Relaxed point defects in AlGeTe (R-3m)

Each is one defect in a periodic cell, named by the atoms that it adds and removes. Nearby atoms may have rearranged, and its site needn't be the most stable one. Unless it was free, the lattice is the bulk crystal's, which may come from another functional.

One interstitial Ge atom (Al16Ge17Te16, charge -2), loosely relaxed in r2SCAN+rVV10:
49
Lattice="2.0277 -10.5361 0 -10.1383 -3.512 0 0 -4.6827 -11.8415" pbc="T T T"
Ge -6.059 -10.55 -11.565
Ge -6.071 -17.525 -11.487
Ge -8.098 -14.035 -11.542
Ge 0.19 -13.973 -11.543
Ge -2.034 -10.527 -11.475
Ge -4.152 -13.987 -11.381
Ge -4.044 -7.098 -11.395
Ge -0.007 -7.006 -11.426
Ge -1.799 -15.021 -9.283
Al -8.131 -14.08 -9.078
Al 0.267 -13.892 -9.09
Al -6.063 -10.57 -9.104
Al -2.052 -10.499 -9.009
Al -8.125 -7.027 -9.019
Al -0.049 -6.999 -8.97
Al -3.985 -14.076 -8.899
Al -4.048 -6.864 -8.904
Te -6.083 -8.252 -7.855
Te -6.134 -15.217 -7.786
Te -8.091 -11.723 -7.843
Te -4.051 -11.69 -7.738
Te -0.001 -11.639 -7.738
Te -2.044 -8.173 -7.694
Te 0.041 -4.682 -7.67
Te -4.57 -4.98 -6.736
Te -6.034 -10.499 -4.305
Te -8.139 -6.95 -4.253
Te -8.149 -14.033 -4.176
Te -2.033 -3.458 -4.185
Te -2.022 -10.513 -4.111
Te -4.002 -7.091 -4.139
Te -0.045 -6.979 -4.117
Te -4.124 -13.958 -4.029
Al -8.048 -11.64 -3.044
Al -6.133 -8.183 -3.002
Al -4.051 -4.703 -2.975
Al -8.165 -4.659 -2.87
Al 0.004 -4.606 -2.911
Al -0.008 -11.694 -2.833
Al -4.075 -11.604 -2.806
Al -2.038 -8.215 -2.758
Ge -8.007 -11.637 -0.622
Ge -6.118 -8.174 -0.58
Ge -4.045 -4.692 -0.544
Ge -4.016 -11.657 -0.364
Ge -8.128 -4.666 -0.421
Ge -0.01 -4.65 -0.448
Ge -2.042 -1.146 -0.382
Ge -2.018 -8.23 -0.31

One interstitial Ge atom (Al16Ge17Te16, charge -4), loosely relaxed in r2SCAN+rVV10:
49
Lattice="2.0277 -10.5361 0 -10.1383 -3.512 0 0 -4.6827 -11.8415" pbc="T T T"
Ge -3.999 -7.027 -11.626
Ge -0.072 -7.01 -11.565
Ge -4.052 -14.007 -11.498
Ge -6.04 -10.576 -11.518
Ge -6.109 -17.552 -11.439
Ge 0.004 -14.213 -11.406
Ge -7.943 -13.984 -11.295
Ge -2.104 -10.48 -11.309
Ge -0.025 -11.749 -10.06
Al -3.952 -7.026 -9.152
Al -6.047 -10.637 -9.061
Al -0.056 -6.988 -9.085
Al -4.114 -14.047 -9.027
Al -8.168 -7 -8.986
Al 0.004 -13.759 -8.754
Al -8.403 -14.219 -8.744
Al -1.741 -10.709 -8.705
Te -6.025 -8.217 -7.914
Te -8.151 -11.683 -7.808
Te -4.079 -4.711 -7.824
Te -6.101 -15.235 -7.68
Te -4.048 -11.741 -7.697
Te -2.008 -8.186 -7.738
Te 0 -4.698 -7.696
Te -0.027 -11.686 -6.642
Te -4.05 -6.974 -4.351
Te -4.071 -13.973 -4.208
Te -6.137 -10.499 -4.21
Te -1.976 -3.731 -4.196
Te -7.995 -13.955 -4.083
Te -2.161 -10.464 -4.118
Te 0.011 -7.069 -4.067
Te -8.123 -6.984 -4.132
Al -0.003 -11.772 -3.268
Al -5.999 -8.144 -3.012
Al -4.096 -4.702 -2.977
Al -4.136 -11.639 -2.86
Al -8.082 -11.67 -2.753
Al -2.125 -8.144 -2.817
Al 0.02 -4.731 -2.765
Al -8.043 -4.65 -2.839
Ge -2.036 -1.191 -0.777
Ge -6.037 -8.179 -0.579
Ge -4.081 -4.685 -0.554
Ge -4.088 -11.688 -0.406
Ge -1.996 -8.16 -0.377
Ge -8.109 -4.692 -0.383
Ge -8.156 -11.658 -0.322
Ge 0.032 -4.724 -0.319

One interstitial Ge atom (Al16Ge17Te16, charge +1, atomic moments summing to 0.5 μB), loosely relaxed in r2SCAN+rVV10:
49
Lattice="2.0277 -10.5361 0 -10.1383 -3.512 0 0 -4.6827 -11.8415" pbc="T T T"
Ge 0.143 -14.13 -11.485
Ge -6.046 -17.572 -11.412
Ge -8.073 -14.071 -11.402
Ge -4.09 -14.085 -11.433
Ge -6.076 -10.529 -11.374
Ge -1.994 -10.455 -11.449
Ge -4.005 -7.05 -11.389
Ge 0.031 -7.033 -11.41
Ge -2.094 -12.895 -10.023
Al -0.044 -14.087 -8.965
Al -8.116 -7.05 -8.956
Al -0.012 -7.048 -8.951
Al -8.143 -14.058 -8.943
Al -6.106 -10.557 -8.913
Al -2.132 -10.563 -8.887
Al -4.076 -7.045 -8.926
Al -4.106 -14.021 -8.827
Te -6.129 -15.257 -7.689
Te -8.136 -11.729 -7.686
Te -0.004 -11.713 -7.654
Te -6.103 -8.215 -7.686
Te -2.037 -8.198 -7.682
Te -0.007 -4.699 -7.71
Te -4.078 -4.759 -7.589
Te -4.174 -11.672 -7.498
Te -2.025 -10.558 -4.17
Te -4.089 -6.978 -4.18
Te 0.033 -6.983 -4.163
Te -2.035 -3.512 -4.163
Te -8.103 -14.028 -4.132
Te -4.074 -14.014 -4.124
Te -6.069 -10.491 -4.122
Te -8.11 -6.985 -4.14
Al -2.034 -8.172 -3.088
Al -8.085 -11.687 -2.895
Al -4.054 -11.682 -2.858
Al 0.016 -11.715 -2.905
Al -6.089 -8.162 -2.87
Al -8.108 -4.663 -2.851
Al -4.061 -4.649 -2.882
Al 0.007 -4.646 -2.884
Ge -1.957 -8.203 -0.629
Ge -8.027 -11.69 -0.451
Ge -2.004 -1.246 -0.458
Ge -4.008 -11.764 -0.396
Ge -6.095 -8.152 -0.405
Ge -8.098 -4.684 -0.395
Ge -4.092 -4.682 -0.421
Ge 0.083 -4.664 -0.427

One interstitial Ge atom (Al16Ge17Te16, charge -1, atomic moments summing to 0.5 μB), loosely relaxed in r2SCAN+rVV10:
49
Lattice="2.0277 -10.5361 0 -10.1383 -3.512 0 0 -4.6827 -11.8415" pbc="T T T"
Ge 0.195 -13.913 -11.597
Ge -6.096 -17.51 -11.488
Ge -8.104 -14.006 -11.52
Ge -6.09 -10.516 -11.526
Ge -2.032 -10.506 -11.459
Ge -4.191 -13.941 -11.449
Ge -0.012 -6.994 -11.418
Ge -4.059 -6.928 -11.315
Ge -1.814 -15.069 -9.447
Al 0.319 -13.986 -9.159
Al -8.137 -14.138 -9.055
Al -6.084 -10.657 -9.073
Al -4.034 -14.137 -8.983
Al -2.03 -10.574 -9.003
Al -8.141 -7.067 -9.018
Al -0.033 -7.055 -8.96
Al -4.065 -6.984 -8.754
Te -6.119 -15.269 -7.768
Te -8.106 -11.795 -7.798
Te -4.042 -11.774 -7.759
Te -6.135 -8.341 -7.822
Te -0.006 -11.766 -7.748
Te -2.008 -8.262 -7.665
Te 0.029 -4.736 -7.66
Te -4.45 -5.056 -6.871
Te -6.002 -10.458 -4.322
Te -8.149 -6.932 -4.262
Te -8.134 -14.006 -4.18
Te -4.094 -13.961 -4.055
Te -2.017 -10.486 -4.121
Te -0.025 -6.951 -4.145
Te -2.041 -3.435 -4.145
Te -4.011 -6.985 -4.046
Al -8.024 -11.601 -3.072
Al -6.148 -8.152 -3.01
Al -8.153 -4.644 -2.885
Al 0.011 -4.596 -2.906
Al 0.002 -11.654 -2.843
Al -4.065 -11.6 -2.841
Al -2.006 -8.177 -2.796
Al -4.048 -4.603 -2.849
Ge -7.992 -11.581 -0.647
Ge -6.158 -8.122 -0.588
Ge -4.062 -11.619 -0.385
Ge -8.144 -4.643 -0.43
Ge -4.058 -4.613 -0.397
Ge -0.015 -4.634 -0.443
Ge -2.023 -1.097 -0.386
Ge -2.038 -8.195 -0.349

One interstitial Te atom (Al16Ge16Te17, charge +2), relaxed in r2SCAN+rVV10:
49
Lattice="2.0277 -10.5361 0 -10.1383 -3.512 0 0 -4.6827 -11.8415" pbc="T T T"
Ge -6.026 -17.587 -11.427
Ge -8.243 -14.039 -11.381
Ge -6.123 -10.535 -11.446
Ge -2.099 -10.366 -11.36
Ge -4.087 -6.968 -11.409
Ge 0.035 -7.039 -11.45
Ge -4.299 -14.05 -11.346
Te -1.106 -14.225 -10.394
Al -6.126 -10.528 -8.999
Al -8.179 -6.983 -8.968
Al -0.127 -7.005 -8.984
Al -8.207 -14.064 -8.915
Al -2.103 -10.489 -8.894
Al -4.095 -6.932 -8.919
Al -4.113 -14.082 -8.843
Al -0.179 -13.94 -7.978
Te -8.18 -11.67 -7.782
Te -6.137 -8.189 -7.77
Te -6.186 -15.22 -7.654
Te -4.113 -11.702 -7.692
Te -2.103 -8.137 -7.655
Te 0.024 -4.714 -7.629
Te -0.084 -11.433 -7.408
Te -4.32 -4.829 -7.256
Te -5.979 -10.479 -4.309
Te -2.007 -3.666 -4.319
Te -8.044 -14.046 -4.198
Te -8.064 -7.029 -4.157
Te -4.039 -14.036 -4.091
Te -2.022 -10.541 -4.142
Te 0.035 -7.065 -4.129
Te -3.964 -7.088 -3.904
Al 0.047 -11.851 -3.175
Al -7.954 -11.656 -3.058
Al -4.069 -11.68 -2.892
Al -6.096 -8.254 -2.851
Al -8.091 -4.701 -2.896
Al -4.018 -4.662 -2.856
Al 0.034 -4.693 -2.939
Al -1.855 -8.304 -2.767
Ge -2.017 -1.546 -0.756
Ge -7.845 -11.544 -0.604
Ge 0.521 -9.687 -0.497
Ge -0.066 -4.671 -0.47
Ge -4.074 -11.654 -0.433
Ge -6.263 -8.185 -0.396
Ge -8.118 -4.677 -0.449
Ge -4.144 -4.61 -0.401
Ge -2.367 -7.987 -0.325

One interstitial Te atom (Al16Ge16Te17, charge -2), loosely relaxed in r2SCAN+rVV10:
49
Lattice="2.0277 -10.5361 0 -10.1383 -3.512 0 0 -4.6827 -11.8415" pbc="T T T"
Ge -6.001 -17.472 -11.458
Ge -2.02 -10.593 -11.464
Ge 0.064 -7.028 -11.466
Ge 0.051 -14.067 -11.365
Ge -6.027 -10.508 -11.363
Ge -4.001 -7.022 -11.394
Ge -8.08 -14.082 -11.338
Te -3.101 -14.596 -9.674
Al -5.334 -13.352 -9.184
Al -2.108 -10.698 -8.982
Al 0.002 -7.034 -9.011
Al -8.031 -6.864 -8.966
Al -0.189 -14.154 -8.867
Al -8.018 -14.048 -8.859
Al -6.064 -10.589 -8.879
Al -4.08 -6.812 -8.89
Te -2.016 -8.292 -7.891
Te 0.09 -4.665 -7.875
Te -0.04 -11.758 -7.751
Te -6.072 -8.13 -7.751
Te -8.169 -11.671 -7.648
Te -6.26 -15.321 -7.361
Te -4.077 -11.54 -7.434
Te -3.552 -5 -7.05
Te -3.988 -14.147 -4.278
Te 0.139 -6.955 -4.301
Te -1.912 -10.558 -4.246
Te -6.041 -10.52 -4.153
Te -8.057 -14.019 -4.094
Te -3.996 -7.072 -4.097
Te -8.061 -7.002 -4.136
Te -1.931 -3.486 -4.084
Al -3.964 -11.792 -3.085
Al -1.848 -8.185 -3.056
Al -8.072 -11.659 -2.875
Al -8.018 -4.659 -2.859
Al -3.994 -4.69 -2.893
Al 0.089 -4.708 -2.854
Al 0.056 -11.681 -2.843
Al -6.063 -8.199 -2.822
Ge -3.963 -11.833 -0.668
Ge -1.819 -8.156 -0.643
Ge -8.09 -11.697 -0.414
Ge -6.124 -8.156 -0.367
Ge -4.023 -4.672 -0.429
Ge 0.036 -4.715 -0.389
Ge -8.046 -4.63 -0.392
Ge -1.989 -1.165 -0.404
Ge -3.929 -9.386 -0.27

One interstitial Te atom (Al16Ge16Te17, charge -4), loosely relaxed in r2SCAN+rVV10:
49
Lattice="2.0277 -10.5361 0 -10.1383 -3.512 0 0 -4.6827 -11.8415" pbc="T T T"
Ge -6.009 -17.629 -11.517
Ge -2.02 -10.634 -11.459
Ge 0.062 -7.085 -11.529
Ge 0.074 -14.063 -11.366
Ge -6.059 -10.534 -11.366
Ge -4.018 -7.044 -11.389
Ge -8.139 -14.128 -11.246
Te -2.943 -14.473 -9.555
Al -5.542 -14.404 -9.513
Al 0.078 -6.911 -9.076
Al -7.925 -6.434 -9.117
Al -2.109 -10.662 -8.977
Al -6.014 -10.415 -8.882
Al -4.055 -6.682 -8.906
Al -0.079 -14.083 -8.834
Al -7.929 -13.97 -8.728
Te -1.949 -8.207 -8.006
Te -9.873 -8.008 -8.031
Te -6.09 -7.942 -7.813
Te -0.026 -11.682 -7.721
Te -8.117 -11.533 -7.676
Te -4.098 -11.472 -7.529
Te -6.381 -15.26 -6.963
Te -3.381 -4.985 -6.986
Te -3.991 -14.137 -4.277
Te -1.943 -10.553 -4.258
Te 0.086 -6.942 -4.33
Te -8.06 -7.096 -4.237
Te -8.117 -14.018 -4.066
Te -6.061 -10.525 -4.148
Te -1.969 -3.437 -4.079
Te -4.086 -7.081 -4.028
Al -3.987 -11.79 -3.056
Al -1.885 -8.177 -3.061
Al -8.05 -4.754 -2.959
Al -8.103 -11.652 -2.856
Al -4.017 -4.671 -2.857
Al 0.063 -4.691 -2.879
Al 0.011 -11.656 -2.794
Al -6.158 -8.24 -2.697
Ge -1.812 -8.181 -0.65
Ge -3.992 -11.867 -0.649
Ge -8.072 -4.766 -0.536
Ge -8.064 -11.718 -0.417
Ge 0.008 -4.765 -0.437
Ge -4.03 -4.709 -0.407
Ge -2.002 -1.175 -0.37
Ge -6.114 -8.248 -0.196
Ge -3.89 -9.459 -0.143

One interstitial Te atom (Al16Ge16Te17, charge +1, atomic moments summing to 0.5 μB), loosely relaxed in r2SCAN+rVV10:
49
Lattice="2.0277 -10.5361 0 -10.1383 -3.512 0 0 -4.6827 -11.8415" pbc="T T T"
Ge -6.146 -10.538 -11.469
Ge -6.096 -17.568 -11.42
Ge -8.272 -14.06 -11.406
Ge -4.374 -14.042 -11.378
Ge -2.119 -10.34 -11.353
Ge -0.013 -6.994 -11.428
Ge -4.109 -6.928 -11.411
Te -1.22 -14.226 -10.325
Al -6.084 -10.567 -9.02
Al -8.122 -6.998 -8.961
Al -0.063 -7.016 -8.965
Al -8.14 -14.086 -8.942
Al -3.953 -14.1 -8.916
Al -2.04 -10.519 -8.892
Al -4.048 -6.927 -8.919
Al -0.093 -14.013 -8.013
Te -8.122 -11.706 -7.771
Te -6.077 -8.228 -7.779
Te -6.094 -15.215 -7.695
Te -4.057 -11.735 -7.72
Te -2.053 -8.157 -7.661
Te 0.109 -4.74 -7.581
Te -0.011 -11.491 -7.434
Te -4.255 -4.856 -7.208
Te -5.984 -10.489 -4.304
Te -2.006 -3.661 -4.289
Te -8.067 -14.037 -4.175
Te -2.023 -10.559 -4.153
Te -8.083 -7.012 -4.17
Te -4.046 -14.052 -4.085
Te 0.048 -7.043 -4.12
Te -3.899 -7.123 -3.856
Al 0.031 -11.854 -3.113
Al -7.954 -11.641 -3.003
Al -4.066 -11.687 -2.895
Al -6.091 -8.233 -2.895
Al -8.112 -4.693 -2.881
Al -4.02 -4.687 -2.851
Al 0.034 -4.684 -2.915
Al -1.707 -8.395 -2.67
Ge 0.094 -9.439 -0.809
Ge -2.036 -1.423 -0.685
Ge -7.987 -11.62 -0.549
Ge -6.316 -8.182 -0.451
Ge -4.126 -11.655 -0.436
Ge -8.152 -4.66 -0.432
Ge -4.165 -4.582 -0.393
Ge -0.084 -4.635 -0.444
Ge -2.469 -7.941 -0.332

One interstitial Te atom (Al16Ge16Te17, charge -1, atomic moments summing to 0.4 μB), loosely relaxed in r2SCAN+rVV10:
49
Lattice="2.0277 -10.5361 0 -10.1383 -3.512 0 0 -4.6827 -11.8415" pbc="T T T"
Ge -5.997 -17.488 -11.477
Ge -2.014 -10.601 -11.48
Ge 0.048 -7.022 -11.464
Ge 0.051 -14.068 -11.36
Ge -6.021 -10.508 -11.37
Ge -3.998 -7.027 -11.39
Ge -8.078 -14.087 -11.341
Te -3.06 -14.621 -9.69
Al -5.208 -13.425 -9.069
Al -2.104 -10.686 -9.011
Al -0.001 -7.023 -9.01
Al -8.027 -6.877 -8.999
Al -0.131 -14.166 -8.86
Al -8.151 -14.09 -8.87
Al -6.088 -10.458 -8.896
Al -4.043 -6.839 -8.886
Te -2 -8.306 -7.868
Te 0.12 -4.662 -7.845
Te -0.087 -11.775 -7.714
Te -8.137 -11.689 -7.709
Te -6.072 -8.079 -7.712
Te -4.129 -11.535 -7.496
Te -6.276 -15.271 -7.437
Te -3.527 -5.002 -7.067
Te -3.997 -14.145 -4.281
Te -1.925 -10.559 -4.257
Te 0.137 -6.952 -4.303
Te -8.057 -14.018 -4.08
Te -6.048 -10.512 -4.126
Te -3.994 -7.065 -4.084
Te -8.071 -6.994 -4.125
Te -1.933 -3.495 -4.06
Al -3.963 -11.793 -3.082
Al -1.842 -8.191 -3.06
Al -8.088 -11.657 -2.869
Al -8.019 -4.655 -2.853
Al -4.007 -4.682 -2.889
Al 0.045 -11.679 -2.849
Al -6.063 -8.186 -2.836
Al 0.091 -4.715 -2.843
Ge -3.96 -11.837 -0.663
Ge -1.824 -8.168 -0.642
Ge -8.088 -11.703 -0.407
Ge -6.131 -8.152 -0.384
Ge -4.019 -4.672 -0.427
Ge 0.04 -4.711 -0.374
Ge -8.049 -4.647 -0.385
Ge -1.999 -1.16 -0.409
Ge -3.944 -9.385 -0.267

Al in place of one Ge atom (Al17Ge15Te16, charge -3), relaxed in r2SCAN+rVV10:
48
Lattice="2.0277 -10.5361 0 -10.1383 -3.512 0 0 -4.6827 -11.8415" pbc="T T T"
Ge -1.992 -10.511 -11.462
Ge -6.075 -17.578 -11.394
Ge -4.057 -14.057 -11.395
Ge -8.158 -14.017 -11.431
Ge -0.01 -14.015 -11.359
Ge -6.124 -10.554 -11.363
Ge 0 -7.072 -11.436
Ge -4.024 -7.047 -11.364
Al -1.284 -10.129 -9.121
Al -8.597 -13.774 -9.008
Al 0.014 -7.694 -9.035
Al 0.028 -14.071 -8.887
Al -4.145 -14.013 -8.93
Al -6.034 -10.602 -8.895
Al -4.025 -7.072 -8.898
Al -8.188 -7.015 -8.931
Te -6.211 -15.18 -7.822
Te -3.915 -11.665 -7.846
Te -0.001 -4.855 -7.838
Te -6.106 -8.204 -7.732
Te -4.101 -4.699 -7.737
Te -0.008 -11.838 -7.482
Te -7.997 -11.669 -7.484
Te -2.126 -8.165 -7.447
Te -8.054 -6.963 -4.26
Te -0.002 -7.073 -4.194
Te -2.097 -3.47 -4.169
Te -4.066 -14.019 -4.098
Te -2.044 -10.515 -4.054
Te -4.058 -6.998 -4.067
Te -8.119 -14.038 -4.049
Te -6.083 -10.517 -4.042
Al 0.027 -4.655 -3.012
Al -8.142 -11.676 -2.795
Al -4.046 -11.705 -2.786
Al -0.006 -11.716 -2.79
Al -2.002 -8.156 -2.798
Al -6.126 -8.141 -2.819
Al -8.099 -4.709 -2.824
Al -4.057 -4.654 -2.794
Al -0.007 -4.673 -0.539
Ge -6.106 -8.209 -0.364
Ge -8.137 -4.692 -0.362
Ge -8.106 -11.684 -0.34
Ge -4.041 -11.721 -0.338
Ge -2.045 -8.175 -0.343
Ge -4.078 -4.712 -0.33
Ge -2.011 -1.146 -0.325

Al in place of one Te atom (Al17Ge16Te15, charge +1), relaxed in r2SCAN+rVV10:
48
Lattice="2.0277 -10.5361 0 -10.1383 -3.512 0 0 -4.6827 -11.8415" pbc="T T T"
Ge -0.183 -13.93 -11.514
Ge -0.061 -6.848 -11.465
Ge -6.148 -17.532 -11.39
Ge -8.112 -14.033 -11.377
Ge -4.104 -14.005 -11.366
Ge -6.108 -10.52 -11.376
Ge -2.107 -10.503 -11.351
Ge -4.104 -6.998 -11.391
Al -0.065 -14.1 -9.081
Al 0.253 -7.448 -9.057
Al 0.088 -4.852 -9.059
Al -8.015 -14.234 -8.93
Al -4.014 -14.136 -8.903
Al -5.979 -10.628 -8.919
Al -1.978 -10.635 -8.893
Al -7.796 -7.196 -8.922
Al -3.926 -7.057 -8.939
Te 0.068 -11.827 -7.69
Te -1.855 -8.201 -7.695
Te -3.996 -4.746 -7.663
Te -6.019 -15.418 -7.649
Te -7.941 -11.89 -7.629
Te -3.984 -11.809 -7.611
Te -5.857 -8.325 -7.608
Te -4.145 -6.934 -4.193
Te -8.149 -13.995 -4.119
Te -4.083 -13.979 -4.118
Te -6.128 -10.487 -4.094
Te -2.081 -10.466 -4.126
Te -8.176 -6.991 -4.096
Te -2.047 -3.477 -4.078
Te -0.043 -6.917 -4.037
Al -0.045 -11.647 -2.887
Al -6.11 -8.137 -2.856
Al -2.138 -8.103 -2.928
Al -8.13 -4.632 -2.886
Al -8.148 -11.666 -2.843
Al -4.094 -11.656 -2.842
Al -4.096 -4.64 -2.849
Al -0.031 -4.584 -2.748
Ge -2.187 -8.096 -0.492
Ge -8.204 -11.678 -0.392
Ge -4.088 -11.642 -0.36
Ge -6.118 -8.159 -0.389
Ge -8.099 -4.632 -0.427
Ge -4.109 -4.642 -0.382
Ge -2.155 -1.067 -0.432
Ge -0.049 -4.653 -0.246

Al in place of one Te atom (Al17Ge16Te15, charge +3), relaxed in r2SCAN+rVV10:
48
Lattice="2.0277 -10.5361 0 -10.1383 -3.512 0 0 -4.6827 -11.8415" pbc="T T T"
Ge -5.977 -17.55 -11.486
Ge -0.143 -13.991 -11.471
Ge 0.025 -7.077 -11.487
Ge -8.081 -14.036 -11.319
Ge -4.078 -14.041 -11.306
Ge -6.039 -10.57 -11.318
Ge -2.055 -10.523 -11.297
Ge -4.066 -7.061 -11.325
Al -0.018 -4.646 -10.323
Al -0.144 -14 -8.994
Al 0.008 -7.307 -9.027
Al -7.903 -6.949 -9.018
Al -8.099 -14.068 -8.866
Al -6.068 -10.579 -8.865
Al -4.069 -7.062 -8.867
Al -4.022 -14.077 -8.834
Al -2.023 -10.605 -8.828
Te -6.098 -15.301 -7.603
Te 0.067 -11.793 -7.598
Te -8.13 -11.695 -7.591
Te -4.054 -11.748 -7.556
Te -6.126 -8.238 -7.593
Te -1.998 -8.184 -7.606
Te -3.98 -4.739 -7.585
Te -8.108 -14.018 -4.079
Te -4.047 -14.025 -4.09
Te -6.104 -10.51 -4.057
Te -2.016 -10.494 -4.102
Te -8.126 -7.014 -4.08
Te -4.095 -6.985 -4.129
Te -0.006 -6.999 -4.055
Te -2.034 -3.492 -4.063
Al -4.043 -11.68 -2.889
Al 0.006 -11.678 -2.859
Al -2.077 -8.148 -2.887
Al -8.102 -4.665 -2.876
Al -8.118 -11.7 -2.827
Al -6.081 -8.166 -2.824
Al -4.058 -4.675 -2.824
Al -0.003 -4.655 -2.841
Ge -3.938 -11.623 -0.42
Ge -6.082 -8.193 -0.357
Ge -2.183 -8.103 -0.424
Ge -0.013 -4.809 -0.377
Ge -8.03 -4.722 -0.399
Ge -4.065 -4.688 -0.355
Ge -2.078 -1.182 -0.376
Ge -8.123 -11.685 -0.346

Al in place of one Te atom (Al17Ge16Te15, charge -3), loosely relaxed in r2SCAN+rVV10:
48
Lattice="2.0277 -10.5361 0 -10.1383 -3.512 0 0 -4.6827 -11.8415" pbc="T T T"
Ge -4.057 -14.04 -11.476
Ge -2.021 -10.55 -11.469
Ge -8.125 -14.074 -11.445
Ge -6.1 -10.526 -11.447
Ge -4.034 -7.013 -11.437
Ge -0.007 -7.022 -11.355
Ge -6.13 -17.556 -11.341
Ge 0.048 -14.069 -11.307
Al -8.102 -14.074 -8.973
Al -4.049 -14.11 -9.017
Al -1.978 -10.553 -9.007
Al -6.1 -10.54 -8.979
Al -4.046 -7.055 -8.971
Al -8.609 -7.309 -8.856
Al -0.013 -6.539 -8.877
Al 0.513 -14.366 -8.839
Te -6.062 -15.283 -7.828
Te 0.013 -11.787 -7.821
Te -8.136 -11.717 -7.829
Te -4.036 -11.739 -7.803
Te -6.121 -8.186 -7.836
Te -1.979 -8.219 -7.828
Te -3.996 -4.678 -7.847
Al 0.036 -4.779 -7.074
Te -8.118 -14.03 -4.175
Te -8.111 -6.981 -4.174
Te -0.015 -6.99 -4.238
Te -2.046 -3.48 -4.159
Te -4.062 -14.021 -4.149
Te -6.088 -10.517 -4.144
Te -2.041 -10.527 -4.148
Te -4.046 -7.015 -4.126
Al -8.143 -11.689 -2.895
Al 0.004 -11.681 -2.865
Al -6.099 -8.166 -2.881
Al -1.975 -8.188 -2.86
Al -8.116 -4.655 -2.855
Al -4.057 -4.663 -2.875
Al 0.002 -4.665 -2.899
Al -4.068 -11.692 -2.838
Ge -8.13 -11.725 -0.449
Ge -4.086 -11.728 -0.385
Ge -6.114 -8.186 -0.434
Ge -1.97 -8.231 -0.393
Ge -8.152 -4.657 -0.41
Ge -4.064 -4.674 -0.428
Ge -0.002 -4.66 -0.433
Ge -2.008 -1.148 -0.422

Al in place of one Te atom (Al17Ge16Te15, charge +2, atomic moments summing to 0.3 μB), loosely relaxed in r2SCAN+rVV10:
48
Lattice="2.0277 -10.5361 0 -10.1383 -3.512 0 0 -4.6827 -11.8415" pbc="T T T"
Ge -0.189 -13.961 -11.482
Ge -0.007 -7.011 -11.474
Ge -5.995 -17.532 -11.416
Ge -8.093 -14.033 -11.329
Ge -4.078 -14.022 -11.337
Ge -6.073 -10.547 -11.328
Ge -2.082 -10.52 -11.33
Ge -4.089 -7.035 -11.349
Al 0.003 -4.683 -10.069
Al -0.138 -14.044 -9.033
Al 0.141 -7.224 -8.986
Al -8.067 -14.126 -8.879
Al -4.021 -14.129 -8.867
Al -6.021 -10.607 -8.87
Al -1.986 -10.613 -8.864
Al -7.923 -7.156 -8.936
Al -4.026 -7.066 -8.89
Te -1.927 -8.175 -7.668
Te -6.075 -15.381 -7.643
Te -8.048 -11.763 -7.589
Te -4.007 -11.787 -7.595
Te 0.069 -11.815 -7.634
Te -6.004 -8.293 -7.567
Te -3.992 -4.75 -7.607
Te -4.124 -6.962 -4.179
Te -8.123 -14.011 -4.074
Te -4.062 -14.007 -4.105
Te -2.033 -10.481 -4.137
Te -8.144 -7.002 -4.075
Te -2.047 -3.482 -4.062
Te -6.124 -10.502 -4.045
Te -0.002 -6.969 -4.031
Al -4.049 -11.665 -2.886
Al -0.022 -11.661 -2.857
Al -2.112 -8.125 -2.934
Al -8.108 -4.649 -2.866
Al -8.128 -11.701 -2.789
Al -6.086 -8.147 -2.828
Al -4.079 -4.667 -2.834
Al -0.017 -4.624 -2.802
Ge -2.194 -8.093 -0.49
Ge -3.982 -11.617 -0.42
Ge -6.095 -8.177 -0.36
Ge -8.064 -4.674 -0.395
Ge -4.091 -4.669 -0.365
Ge -2.108 -1.135 -0.381
Ge -8.149 -11.7 -0.311
Ge -0.028 -4.759 -0.332

Al in place of one Te atom (Al17Ge16Te15, charge -2, atomic moments summing to 0.3 μB), loosely relaxed in r2SCAN+rVV10:
48
Lattice="2.0277 -10.5361 0 -10.1383 -3.512 0 0 -4.6827 -11.8415" pbc="T T T"
Ge -4.056 -14.052 -11.458
Ge -2.024 -10.554 -11.461
Ge -6.074 -17.541 -11.351
Ge -8.118 -14.073 -11.438
Ge -0.002 -14.049 -11.392
Ge -6.097 -10.53 -11.428
Ge -4.042 -7.012 -11.438
Ge -0.001 -7.044 -11.349
Al -8.091 -14.092 -8.968
Al -4.058 -14.081 -8.997
Al -2.008 -10.55 -8.999
Al -6.11 -10.531 -8.959
Al -4.023 -7.027 -8.97
Al 0.233 -14.186 -8.918
Al -8.286 -7.104 -8.861
Al -0.026 -6.851 -8.856
Te -8.116 -11.758 -7.765
Te -4.042 -11.73 -7.771
Te -0.006 -11.739 -7.78
Te -6.056 -8.176 -7.771
Te -4.044 -4.666 -7.79
Te -6.043 -15.225 -7.724
Te -2.018 -8.252 -7.743
Al 0.038 -4.715 -7.614
Te -6.096 -10.515 -4.153
Te -2.018 -10.528 -4.151
Te -8.131 -7.009 -4.151
Te -4.073 -7.009 -4.156
Te 0.001 -7.018 -4.195
Te -2.03 -3.515 -4.165
Te -8.119 -14.047 -4.139
Te -4.072 -14.04 -4.115
Al -8.118 -11.699 -2.873
Al -4.053 -11.684 -2.873
Al 0.002 -11.718 -2.858
Al -6.097 -8.176 -2.874
Al -2.023 -8.177 -2.892
Al -4.051 -4.675 -2.866
Al -0.004 -4.695 -2.88
Al -8.127 -4.682 -2.828
Ge -8.11 -11.732 -0.423
Ge -4.064 -11.713 -0.426
Ge -6.1 -8.192 -0.418
Ge -2.022 -8.212 -0.442
Ge -8.147 -4.658 -0.372
Ge -4.065 -4.677 -0.413
Ge -0.004 -4.676 -0.43
Ge -2.005 -1.164 -0.408
